Relaxed structures from a DFT study of S on Si's site at the quadruple Shockley stacking fault (4,4) on (0001) in SiC (P63mc); 4H polytype

They can include metastable forms, forms that only their symmetry keeps from distorting, and reference structures, such as a clean host or a free molecule. Many lattices were held, and may come from another functional. Learned potentials proposed many of the starting structures, and made any amorphous part.

A periodic cell with the fault and a point defect at one site (144 C, 1 S and 143 Si atoms), relaxed in r2SCAN:
288
Lattice="9.2277 -5.3276 0 0 10.6552 0 0 0 30.1986" pbc="T T T"
Si 4.618 -2.667 0.006
Si 7.694 -2.667 0.007
Si 0.004 -0.003 0.007
Si 3.08 -0.003 0.006
Si 6.156 -0.003 0.006
Si 1.542 2.661 0.007
Si 4.618 2.661 0.006
Si 7.694 2.661 0.006
Si 0.005 5.324 0.007
Si 3.08 5.324 0.006
Si 6.156 5.324 0.007
Si 1.542 7.988 0.006
C 4.616 -2.666 1.898
C 7.692 -2.666 1.899
C 0.002 -0.002 1.898
C 3.078 -0.002 1.898
C 6.154 -0.002 1.898
C 1.54 2.662 1.898
C 4.616 2.662 1.898
C 7.692 2.662 1.898
C 0.002 5.326 1.898
C 3.078 5.326 1.898
C 6.154 5.326 1.898
C 1.54 7.99 1.898
Si 6.154 -3.553 2.524
Si 1.54 -0.89 2.524
Si 4.616 -0.89 2.524
Si 7.692 -0.889 2.524
Si 0.002 1.774 2.524
Si 3.078 1.774 2.524
Si 6.154 1.774 2.524
Si 1.54 4.438 2.524
Si 4.616 4.438 2.524
Si 7.692 4.438 2.524
Si 0.002 7.102 2.524
Si 3.078 7.102 2.524
C 6.152 -3.552 4.41
C 1.538 -0.888 4.41
C 4.614 -0.888 4.409
C 7.69 -0.888 4.41
C 0 1.775 4.41
C 3.076 1.775 4.409
C 6.152 1.775 4.409
C 1.538 4.439 4.409
C 4.614 4.439 4.41
C 7.69 4.439 4.409
C 0 7.103 4.41
C 3.076 7.103 4.409
Si 7.689 -4.44 5.042
Si 3.076 -1.776 5.043
Si 6.151 -1.776 5.042
Si 1.538 0.887 5.042
Si 4.614 0.887 5.043
Si 7.69 0.888 5.042
Si -0.001 3.552 5.042
Si 3.075 3.551 5.042
Si 6.152 3.551 5.042
Si 1.538 6.215 5.042
Si 4.613 6.215 5.042
Si 0 8.88 5.042
C 7.687 -4.438 6.934
C 3.074 -1.775 6.935
C 6.149 -1.775 6.934
C 9.225 -1.775 6.934
C 1.536 0.889 6.934
C 4.612 0.889 6.935
C 7.688 0.89 6.934
C 3.073 3.552 6.933
C 6.15 3.553 6.934
C 9.226 3.554 6.933
C 1.536 6.216 6.934
C 4.611 6.216 6.934
Si 6.148 -3.55 7.56
Si 9.225 -3.551 7.56
Si 1.536 -0.887 7.561
Si 4.611 -0.887 7.562
Si 7.687 -0.886 7.56
Si 3.074 1.776 7.561
Si 6.15 1.777 7.562
Si 9.226 1.779 7.559
Si 1.535 4.44 7.56
Si 4.61 4.44 7.559
Si 7.688 4.441 7.56
Si 3.074 7.104 7.562
C 6.146 -3.549 9.445
C 9.224 -3.55 9.445
C 1.535 -0.886 9.447
C 4.609 -0.886 9.45
C 7.684 -0.885 9.445
C 3.072 1.777 9.447
C 6.149 1.779 9.449
C 9.224 1.782 9.444
C 1.533 4.441 9.446
C 4.607 4.439 9.444
C 7.686 4.443 9.446
C 3.072 7.104 9.449
Si 9.225 -5.325 10.074
Si 4.609 -2.662 10.078
Si 7.684 -2.661 10.072
Si 3.071 0.003 10.079
Si 6.147 0.003 10.077
Si 9.222 0.007 10.069
Si 1.533 2.665 10.074
Si 4.609 2.665 10.076
Si 7.687 2.669 10.076
Si 3.07 5.327 10.076
Si 6.143 5.329 10.069
Si 1.534 7.995 10.076
C 9.219 0.012 11.949
C 6.136 5.329 11.949
C 9.221 -5.323 11.961
C 4.606 -2.66 11.967
C 7.683 -2.66 11.954
C 3.066 0.005 11.969
C 6.144 0.004 11.967
C 1.531 2.667 11.961
C 4.607 2.665 11.965
C 7.685 2.672 11.965
C 3.066 5.327 11.965
C 1.533 7.996 11.965
Si 3.069 -1.771 12.594
Si 6.149 -1.775 12.592
Si 9.22 -1.761 12.575
Si 1.524 0.896 12.595
Si 4.606 0.891 12.594
Si 7.684 0.895 12.589
Si 3.067 3.55 12.592
Si 6.144 3.558 12.587
Si 9.225 3.56 12.591
Si 1.528 6.219 12.587
Si 4.604 6.217 12.589
Si 7.673 6.214 12.575
C 9.221 -1.746 14.439
C 7.66 6.206 14.439
C 3.065 -1.767 14.49
C 6.149 -1.775 14.478
C 1.505 0.906 14.496
C 4.601 0.892 14.49
C 7.68 0.9 14.475
C 3.067 3.545 14.489
C 6.142 3.557 14.475
C 1.529 6.221 14.475
C 4.598 6.217 14.475
C 0.001 8.889 14.488
Si 9.148 -3.506 15.107
Si 1.531 -0.86 15.099
Si 4.615 -0.889 15.109
Si 7.688 -0.882 15.112
Si 3.048 1.767 15.099
Si 6.145 1.785 15.107
Si 9.221 1.784 15.104
Si 1.521 4.44 15.099
Si 4.603 4.441 15.104
Si 7.68 4.454 15.099
Si 3.064 7.103 15.107
Si 6.145 7.102 15.112
C 8.91 -3.369 16.859
C 1.6 -0.895 17.043
C 4.623 -0.894 17.004
C 7.661 -0.815 17.004
C 3.113 1.724 17.043
C 6.151 1.8 17.001
C 1.517 4.439 16.994
C 4.589 4.418 16.999
C 7.679 4.458 16.994
C 0.005 7.135 16.999
C 3.054 7.091 17.001
C 6.074 7.091 17.004
Si 7.651 -4.4 17.588
Si 6.162 -1.782 17.615
Si 9.173 -1.763 17.588
Si 4.67 0.862 17.646
Si 7.684 0.926 17.626
Si 3.043 3.559 17.632
Si 6.144 3.563 17.623
Si 9.204 3.575 17.632
Si 1.524 6.216 17.623
Si 4.577 6.201 17.626
Si 3.125 8.843 17.646
S 1.746 0.767 17.725
C 7.699 -4.441 19.495
C 6.166 -1.785 19.511
C 1.621 0.839 19.522
C 4.646 0.877 19.525
C 7.705 0.891 19.515
C 0.005 3.544 19.495
C 3.082 3.542 19.51
C 6.16 3.549 19.511
C 1.544 6.209 19.511
C 4.618 6.2 19.515
C 0.011 8.878 19.51
C 3.101 8.856 19.525
Si 7.704 -2.673 20.131
Si 6.181 -0.012 20.145
Si 1.541 2.676 20.12
Si 4.63 2.657 20.14
Si 7.697 2.66 20.141
Si 0.009 5.318 20.133
Si 3.082 5.323 20.141
Si 6.164 5.323 20.133
Si 9.218 5.317 20.12
Si 1.551 7.98 20.14
Si 4.638 7.971 20.145
Si 3.145 -0.041 20.168
C 7.703 -2.672 22.023
C 0.025 -0.002 22.008
C 3.104 -0.017 22.041
C 6.171 -0.01 22.031
C 1.552 2.642 22.008
C 4.627 2.657 22.025
C 7.704 2.659 22.026
C 0.013 5.317 22.023
C 3.087 5.317 22.026
C 6.167 5.32 22.023
C 1.55 7.983 22.025
C 4.631 7.979 22.031
Si 0.011 1.769 22.646
Si 1.55 4.428 22.646
Si 7.706 4.434 22.646
Si 6.169 -3.561 22.654
Si 1.556 -0.899 22.65
Si 4.639 -0.903 22.665
Si 7.706 -0.899 22.654
Si 3.094 1.765 22.65
Si 6.166 1.768 22.652
Si 4.628 4.433 22.651
Si 0.013 7.094 22.651
Si 3.089 7.094 22.652
C 6.165 -3.56 24.54
C 1.549 -0.895 24.536
C 4.629 -0.898 24.546
C 7.702 -0.896 24.54
C 0.012 1.768 24.533
C 3.087 1.769 24.536
C 6.163 1.769 24.538
C 1.549 4.428 24.533
C 4.626 4.433 24.537
C 7.705 4.435 24.533
C 0.011 7.095 24.537
C 3.087 7.096 24.538
Si 7.702 -4.446 25.169
Si 6.166 -1.785 25.175
Si 1.549 0.881 25.168
Si 4.625 0.881 25.171
Si 7.701 0.88 25.17
Si 0.011 3.543 25.169
Si 3.088 3.544 25.168
Si 6.164 3.546 25.167
Si 1.548 6.206 25.167
Si 4.625 6.209 25.17
Si 0.012 8.872 25.168
Si 3.087 8.872 25.171
C 7.699 -4.445 27.061
C 6.161 -1.782 27.065
C 1.546 0.882 27.06
C 4.622 0.883 27.062
C 7.697 0.882 27.062
C 0.009 3.545 27.061
C 3.084 3.546 27.06
C 6.161 3.547 27.06
C 1.546 6.209 27.06
C 4.622 6.21 27.062
C 0.008 8.874 27.06
C 3.083 8.874 27.062
Si 4.622 -0.893 27.687
Si 7.698 -0.894 27.688
Si 0.008 1.77 27.687
Si 3.083 1.771 27.687
Si 6.16 1.771 27.687
Si 1.546 4.434 27.687
Si 4.622 4.435 27.686
Si 7.698 4.434 27.687
Si 0.008 7.098 27.686
Si 3.083 7.098 27.687
Si 6.16 7.098 27.688
Si 1.545 9.762 27.687
C 6.157 -3.556 29.573
C 1.542 -0.891 29.572
C 4.618 -0.891 29.572
C 7.695 -0.891 29.573
C 0.005 1.772 29.573
C 3.08 1.773 29.572
C 6.157 1.773 29.572
C 1.543 4.436 29.572
C 4.619 4.436 29.572
C 7.695 4.436 29.572
C 0.005 7.1 29.572
C 3.08 7.1 29.572

A periodic cell with the fault and a point defect at one site (144 C, 1 S and 143 Si atoms), relaxed in r2SCAN:
288
Lattice="9.2277 -5.3276 0 0 10.6552 0 0 0 30.1986" pbc="T T T"
Si 4.613 -2.664 0.007
Si 7.689 -2.664 0.007
Si 0 0 0.007
Si 3.076 0 0.007
Si 6.151 0 0.007
Si 1.538 2.664 0.007
Si 4.614 2.664 0.007
Si 7.689 2.664 0.007
Si 0 5.328 0.007
Si 3.076 5.328 0.007
Si 6.152 5.328 0.007
Si 1.538 7.991 0.007
C 4.613 -2.664 1.899
C 7.689 -2.663 1.9
C -0.001 0 1.9
C 3.076 0 1.9
C 6.151 0 1.899
C 1.538 2.664 1.9
C 4.614 2.664 1.9
C 7.689 2.664 1.899
C 0 5.328 1.899
C 3.076 5.328 1.899
C 6.151 5.328 1.899
C 1.538 7.991 1.9
Si 6.151 -3.552 2.521
Si 1.537 -0.888 2.521
Si 4.614 -0.888 2.521
Si 7.689 -0.887 2.521
Si -0.001 1.776 2.521
Si 3.076 1.776 2.521
Si 6.152 1.776 2.521
Si 1.538 4.44 2.521
Si 4.614 4.44 2.521
Si 7.689 4.44 2.521
Si -0.001 7.103 2.521
Si 3.076 7.103 2.521
C 4.614 -0.889 4.407
C 7.689 -0.887 4.408
C -0.001 1.776 4.408
C 3.076 1.776 4.408
C 6.152 1.775 4.408
C 9.226 1.775 4.408
C 1.537 4.441 4.407
C 4.613 4.44 4.407
C 7.688 4.439 4.407
C 3.076 7.103 4.407
C 6.151 7.103 4.407
C 1.537 9.766 4.408
Si 3.077 -1.777 5.036
Si 6.153 -1.777 5.037
Si 1.537 0.888 5.036
Si 4.615 0.887 5.036
Si 7.689 0.888 5.04
Si -0.001 3.553 5.036
Si 3.076 3.553 5.036
Si 6.15 3.551 5.037
Si 9.226 3.551 5.036
Si 1.537 6.217 5.037
Si 4.613 6.216 5.04
Si 7.688 6.215 5.036
C 3.078 -1.778 6.928
C 6.155 -1.778 6.929
C 1.538 0.888 6.929
C 4.616 0.886 6.928
C 7.689 0.888 6.935
C 6.148 3.549 6.929
C 9.224 3.55 6.928
C 0 3.555 6.928
C 3.076 3.555 6.927
C 1.538 6.219 6.929
C 4.614 6.215 6.935
C 7.687 6.214 6.928
Si 9.222 -3.549 7.543
Si 4.618 -0.891 7.547
Si 3.081 1.779 7.543
Si 1.538 4.445 7.547
Si 7.684 4.437 7.547
Si 1.538 9.761 7.543
Si 6.152 -3.552 7.558
Si 7.69 -0.888 7.558
Si 6.151 1.776 7.558
Si 4.613 4.439 7.558
Si 0 7.103 7.558
Si 3.075 7.103 7.558
C 6.15 -3.551 9.449
C 9.216 -3.545 9.427
C 4.619 -0.891 9.431
C 7.688 -0.887 9.449
C 3.087 1.782 9.427
C 6.154 1.776 9.449
C 1.538 4.445 9.431
C 4.616 4.44 9.449
C 7.685 4.436 9.431
C 0 7.101 9.449
C 3.076 7.101 9.449
C 1.538 9.753 9.427
Si 0.003 0.001 10.021
Si 3.073 0.001 10.021
Si 1.538 2.66 10.021
Si 4.611 -2.662 10.072
Si 7.686 -2.662 10.07
Si 6.148 0.001 10.072
Si 4.618 2.666 10.071
Si 7.693 2.666 10.072
Si 0 5.323 10.072
Si 3.075 5.323 10.072
Si 6.155 5.329 10.072
Si 1.538 7.987 10.071
C 3.094 -0.011 11.92
C 1.538 2.684 11.92
C 9.21 5.317 11.92
C 4.605 -2.653 11.964
C 7.69 -2.665 11.967
C 6.138 0.002 11.964
C 4.614 2.663 11.967
C 7.699 2.674 11.964
C 0.005 5.314 11.964
C 3.071 5.314 11.964
C 6.166 5.329 11.964
C 1.538 7.992 11.967
S 1.538 0.888 12.054
Si 7.684 -4.423 12.626
Si 6.145 -1.773 12.605
Si 9.21 -1.78 12.626
Si 4.62 0.905 12.626
Si 7.69 0.888 12.6
Si 3.094 3.548 12.626
Si 6.158 3.555 12.604
Si 1.538 6.208 12.605
Si 4.614 6.215 12.6
Si 0.012 8.865 12.626
Si 3.064 8.865 12.626
C 7.695 -4.437 14.493
C 3.071 -1.774 14.494
C 6.15 -1.775 14.486
C 4.609 0.891 14.493
C 7.69 0.887 14.483
C 0 3.545 14.493
C 3.076 3.545 14.493
C 6.154 3.553 14.486
C 1.538 6.213 14.486
C 4.614 6.215 14.483
C 0.006 8.882 14.493
C 1.538 0.887 14.61
Si 6.154 -3.551 15.124
Si 1.538 -0.852 15.132
Si 4.609 -0.885 15.124
Si 7.69 -0.891 15.124
Si 0.031 1.757 15.132
Si 3.044 1.757 15.132
Si 6.15 1.777 15.124
Si 1.538 4.433 15.124
Si 4.614 4.437 15.124
Si 7.695 4.442 15.124
Si 0.002 7.104 15.124
Si 3.074 7.104 15.124
C 9.213 -3.543 17.032
C 4.611 -0.887 17.014
C 7.687 -0.886 17.012
C 3.091 1.784 17.032
C 6.156 1.777 17.012
C 1.538 4.436 17.014
C 4.617 4.442 17.012
C 7.693 4.441 17.014
C 0 7.099 17.012
C 3.077 7.099 17.012
C 6.148 7.104 17.012
C 1.538 9.749 17.032
Si 7.689 -4.435 17.643
Si 6.149 -1.775 17.637
Si 9.223 -1.778 17.643
Si 1.538 0.887 17.624
Si 4.615 0.892 17.643
Si 7.69 0.887 17.638
Si 3.08 3.55 17.643
Si 6.155 3.553 17.637
Si 1.538 6.212 17.637
Si 4.614 6.215 17.638
Si 0.004 8.876 17.643
Si 3.072 8.876 17.643
C 3.079 -1.778 19.528
C 6.153 -1.777 19.523
C 1.538 0.888 19.522
C 4.617 0.885 19.528
C 7.69 0.888 19.524
C 9.225 3.55 19.528
C 0 3.555 19.528
C 3.076 3.555 19.528
C 6.151 3.551 19.523
C 1.538 6.216 19.523
C 4.614 6.215 19.524
C 7.687 6.213 19.528
Si 7.691 -2.665 20.15
Si 0.001 0 20.148
Si 3.075 0 20.148
Si 1.538 2.662 20.148
Si 4.613 2.663 20.149
Si 1.538 7.992 20.15
Si 4.615 -2.664 20.151
Si 6.153 -0.001 20.151
Si 7.689 2.663 20.151
Si 0.001 5.328 20.151
Si 3.076 5.328 20.151
Si 6.151 5.326 20.151
C 4.615 -2.665 22.038
C 7.69 -2.664 22.037
C 0 -0.001 22.037
C 3.076 0 22.037
C 6.153 -0.001 22.038
C 1.538 2.664 22.036
C 4.614 2.663 22.037
C 7.689 2.663 22.038
C 0 5.328 22.038
C 3.076 5.328 22.038
C 6.151 5.326 22.037
C 1.538 7.991 22.037
Si 6.152 -3.553 22.661
Si 1.538 -0.888 22.66
Si 4.614 -0.888 22.66
Si 7.69 -0.889 22.661
Si 0 1.775 22.66
Si 3.076 1.775 22.66
Si 6.151 1.775 22.661
Si 1.538 4.439 22.66
Si 4.613 4.439 22.661
Si 7.69 4.439 22.66
Si 0 7.104 22.661
Si 3.076 7.104 22.661
C 6.152 -3.552 24.548
C 1.538 -0.888 24.547
C 4.614 -0.888 24.547
C 7.69 -0.888 24.548
C 0 1.775 24.547
C 3.076 1.775 24.547
C 6.151 1.775 24.548
C 1.538 4.439 24.547
C 4.613 4.439 24.548
C 7.69 4.439 24.547
C 0 7.103 24.548
C 3.076 7.103 24.548
Si 7.69 -4.44 25.176
Si 3.076 -1.776 25.176
Si 6.152 -1.776 25.176
Si 1.538 0.888 25.176
Si 4.614 0.888 25.176
Si 7.69 0.888 25.176
Si 0 3.551 25.176
Si 3.076 3.551 25.176
Si 6.152 3.551 25.176
Si 1.538 6.215 25.176
Si 4.614 6.215 25.176
Si 0 8.879 25.176
C 7.69 -4.44 27.068
C 3.076 -1.776 27.068
C 6.152 -1.776 27.068
C 1.538 0.888 27.068
C 4.614 0.888 27.068
C 7.69 0.888 27.068
C 0 3.552 27.068
C 3.076 3.552 27.068
C 6.152 3.552 27.068
C 1.538 6.215 27.068
C 4.614 6.215 27.068
C 0 8.879 27.068
Si 6.152 -3.552 27.69
Si 1.538 -0.888 27.69
Si 4.614 -0.888 27.69
Si 7.69 -0.888 27.69
Si 0 1.776 27.69
Si 3.076 1.776 27.69
Si 6.152 1.776 27.69
Si 1.538 4.44 27.69
Si 4.614 4.44 27.69
Si 7.69 4.44 27.69
Si 0 7.103 27.69
Si 3.076 7.103 27.69
C 6.151 -3.552 29.576
C 1.538 -0.888 29.577
C 4.614 -0.888 29.576
C 7.689 -0.888 29.576
C 0 1.776 29.577
C 3.076 1.776 29.577
C 6.152 1.776 29.576
C 1.538 4.44 29.576
C 4.614 4.44 29.576
C 7.689 4.44 29.576
C 0 7.104 29.576
C 3.076 7.104 29.576

A periodic cell with the fault and a point defect at one site (144 C, 1 S and 143 Si atoms), relaxed in r2SCAN:
288
Lattice="9.2277 -5.3276 0 0 10.6552 0 0 0 30.1986" pbc="T T T"
Si 7.685 -2.667 0.007
Si 3.071 -0.003 0.007
Si 6.147 -0.004 0.007
Si 9.223 -0.003 0.007
Si 1.533 2.661 0.007
Si 4.609 2.661 0.006
Si 7.685 2.661 0.007
Si 3.071 5.325 0.007
Si 6.147 5.325 0.007
Si 9.223 5.325 0.007
Si 1.533 7.988 0.007
Si 4.609 7.988 0.007
C 7.682 -2.669 1.899
C 3.068 -0.005 1.899
C 6.144 -0.005 1.899
C 9.22 -0.005 1.899
C 1.53 2.659 1.899
C 4.606 2.659 1.899
C 7.682 2.659 1.899
C 3.067 5.323 1.899
C 6.144 5.323 1.899
C 9.22 5.323 1.899
C 1.53 7.987 1.899
C 4.606 7.987 1.899
Si 9.219 -3.557 2.525
Si 4.605 -0.893 2.525
Si 7.681 -0.893 2.525
Si 3.068 1.771 2.524
Si 6.144 1.77 2.524
Si 9.22 1.77 2.525
Si 1.529 4.435 2.525
Si 4.605 4.435 2.524
Si 7.681 4.435 2.524
Si 3.067 7.099 2.525
Si 6.143 7.099 2.525
Si 1.53 9.762 2.525
C 9.216 -3.558 4.411
C 4.602 -0.895 4.411
C 7.678 -0.895 4.412
C 3.065 1.769 4.411
C 6.141 1.768 4.409
C 9.217 1.769 4.411
C 1.526 4.433 4.412
C 4.601 4.434 4.409
C 7.678 4.433 4.409
C 3.064 7.097 4.412
C 6.14 7.098 4.411
C 1.527 9.761 4.411
Si 6.139 -1.782 5.045
Si 9.216 -1.783 5.045
Si 1.526 0.881 5.043
Si 4.602 0.881 5.042
Si 7.678 0.881 5.043
Si 3.064 3.545 5.042
Si 6.138 3.544 5.04
Si 9.215 3.544 5.042
Si 1.526 6.208 5.045
Si 4.602 6.209 5.043
Si 7.677 6.209 5.042
Si 3.063 8.873 5.045
C 6.135 -1.782 6.94
C 9.213 -1.786 6.938
C 1.523 0.879 6.935
C 4.599 0.88 6.936
C 7.676 0.88 6.935
C 3.061 3.543 6.936
C 6.133 3.541 6.927
C 9.211 3.542 6.933
C 1.524 6.205 6.94
C 4.6 6.208 6.935
C 7.673 6.207 6.933
C 3.06 8.872 6.938
Si 9.21 -3.565 7.562
Si 4.596 -0.894 7.564
Si 7.675 -0.896 7.563
Si 3.06 1.767 7.556
Si 6.138 1.768 7.559
Si 9.213 1.768 7.563
Si 1.524 4.428 7.564
Si 4.6 4.432 7.559
Si 7.669 4.428 7.556
Si 3.062 7.095 7.563
Si 6.137 7.095 7.563
Si 1.517 9.759 7.562
C 9.208 -3.569 9.447
C 7.675 -0.896 9.449
C 6.138 1.766 9.444
C 9.215 1.766 9.449
C 4.598 4.433 9.444
C 7.665 4.425 9.426
C 3.061 7.096 9.449
C 6.136 7.098 9.449
C 1.514 9.76 9.447
C 4.594 -0.89 9.462
C 3.061 1.768 9.451
C 1.526 4.424 9.462
Si 7.678 -2.674 10.077
Si 3.04 -0.008 10.052
Si 6.141 -0.004 10.079
Si 9.214 -0.01 10.076
Si 1.513 2.637 10.052
Si 4.61 2.661 10.072
Si 7.675 2.659 10.075
Si 3.067 5.321 10.079
Si 6.139 5.317 10.075
Si 9.196 5.31 10.106
Si 1.523 7.987 10.077
Si 4.598 7.985 10.076
C 9.132 5.273 11.925
C 7.676 -2.676 11.963
C 4.599 -2.648 11.963
C 3.116 0.004 11.967
C 6.159 -0.008 11.966
C 7.681 2.636 11.962
C 1.561 2.697 11.966
C 4.626 2.671 11.955
C 0.006 5.307 11.963
C 3.072 5.338 11.966
C 6.123 5.334 11.962
C 1.52 7.986 11.963
Si 6.146 -1.779 12.588
Si 9.192 -1.79 12.592
Si 4.652 0.913 12.606
Si 7.693 0.878 12.587
Si 3.117 3.572 12.606
Si 6.161 3.558 12.579
Si 9.207 3.577 12.565
Si 1.532 6.212 12.588
Si 4.606 6.224 12.586
Si 7.701 6.186 12.565
Si 3.046 8.856 12.593
S 1.981 1.144 12.769
C 3.075 -1.77 14.472
C 6.153 -1.776 14.474
C 1.569 0.906 14.505
C 4.636 0.888 14.487
C 7.698 0.884 14.475
C 0.004 3.548 14.472
C 9.225 3.549 14.466
C 3.087 3.571 14.487
C 6.156 3.554 14.473
C 1.539 6.216 14.475
C 4.615 6.224 14.475
C 7.686 6.214 14.466
Si 6.154 -3.55 15.1
Si 9.201 -3.549 15.092
Si 4.623 -0.885 15.108
Si 7.689 -0.887 15.106
Si 3.124 1.804 15.119
Si 6.169 1.78 15.111
Si 1.545 4.446 15.108
Si 7.695 4.443 15.099
Si 4.626 4.453 15.111
Si 0.003 7.105 15.1
Si 3.077 7.102 15.106
Si 1.527 9.742 15.091
C 6.159 -3.549 16.996
C 1.544 -0.876 16.984
C 4.619 -0.885 16.999
C 7.696 -0.887 16.997
C 0.014 1.775 16.984
C 3.094 1.786 17.008
C 6.162 1.78 17.002
C 1.544 4.442 16.999
C 4.623 4.446 17.002
C 7.694 4.442 16.995
C 0.007 7.108 16.996
C 3.08 7.108 16.997
Si 7.696 -4.44 17.618
Si 3.082 -1.771 17.619
Si 6.158 -1.774 17.623
Si 1.552 0.896 17.62
Si 4.626 0.892 17.629
Si 7.699 0.891 17.624
Si 0.008 3.554 17.619
Si 3.085 3.559 17.629
Si 6.159 3.556 17.625
Si 1.543 6.22 17.623
Si 4.621 6.221 17.624
Si 0.004 8.884 17.618
C 7.696 -4.437 19.505
C 3.078 -1.773 19.507
C 6.156 -1.774 19.509
C 1.543 0.89 19.506
C 4.621 0.889 19.513
C 7.695 0.889 19.51
C 0.004 3.551 19.506
C 3.081 3.556 19.513
C 6.157 3.554 19.511
C 1.542 6.217 19.51
C 4.618 6.219 19.51
C 0.006 8.882 19.505
Si 4.617 -2.661 20.136
Si 7.694 -2.663 20.136
Si 0.005 0.002 20.134
Si 3.081 0.002 20.136
Si 6.158 0.001 20.139
Si 1.543 2.666 20.136
Si 4.619 2.666 20.139
Si 7.695 2.666 20.136
Si 0.005 5.328 20.136
Si 3.08 5.331 20.139
Si 6.156 5.33 20.136
Si 1.541 7.993 20.136
C 4.615 -2.663 22.023
C 7.692 -2.664 22.023
C 0.002 0.001 22.022
C 3.078 0 22.023
C 6.155 0 22.025
C 1.54 2.664 22.023
C 4.617 2.665 22.025
C 7.693 2.665 22.023
C 0.003 5.327 22.023
C 3.078 5.329 22.025
C 6.155 5.329 22.023
C 1.54 7.992 22.023
Si 1.54 -0.887 22.65
Si 0.002 1.776 22.65
Si 6.154 -3.551 22.65
Si 4.616 -0.887 22.651
Si 7.692 -0.888 22.651
Si 3.078 1.776 22.651
Si 6.155 1.776 22.651
Si 1.54 4.44 22.651
Si 4.616 4.441 22.651
Si 7.692 4.44 22.65
Si 0.002 7.104 22.65
Si 3.078 7.105 22.651
C 6.152 -3.552 24.537
C 1.538 -0.888 24.536
C 4.614 -0.889 24.537
C 7.691 -0.889 24.537
C 0.001 1.775 24.536
C 3.076 1.775 24.537
C 6.153 1.775 24.537
C 1.539 4.439 24.537
C 4.615 4.439 24.537
C 7.69 4.439 24.537
C 0.001 7.103 24.537
C 3.076 7.103 24.537
Si 7.69 -4.44 25.169
Si 3.076 -1.776 25.169
Si 6.152 -1.777 25.169
Si 1.538 0.887 25.169
Si 4.614 0.887 25.169
Si 7.69 0.887 25.169
Si 0.001 3.551 25.169
Si 3.076 3.551 25.169
Si 6.152 3.551 25.169
Si 1.538 6.215 25.169
Si 4.614 6.215 25.169
Si 0 8.879 25.169
C 6.15 -1.777 27.061
C 9.227 -1.778 27.061
C 1.537 0.886 27.061
C 4.613 0.886 27.061
C 7.688 0.886 27.061
C 3.075 3.55 27.061
C 6.15 3.55 27.061
C 9.226 3.55 27.061
C 1.536 6.214 27.061
C 4.612 6.214 27.061
C 7.688 6.214 27.061
C 3.074 8.878 27.061
Si 9.226 -3.554 27.687
Si 4.612 -0.89 27.687
Si 7.688 -0.89 27.687
Si 3.074 1.774 27.686
Si 6.15 1.774 27.687
Si 9.226 1.774 27.687
Si 1.536 4.438 27.687
Si 4.612 4.438 27.687
Si 7.688 4.438 27.687
Si 3.074 7.102 27.687
Si 6.15 7.102 27.687
Si 1.536 9.766 27.687
C 9.224 -3.555 29.573
C 4.61 -0.891 29.573
C 7.686 -0.891 29.572
C 3.072 1.773 29.572
C 6.148 1.773 29.573
C 9.224 1.773 29.573
C 1.534 4.437 29.573
C 4.61 4.437 29.573
C 7.686 4.437 29.573
C 3.072 7.101 29.573
C 6.148 7.101 29.573
C 1.534 9.765 29.573
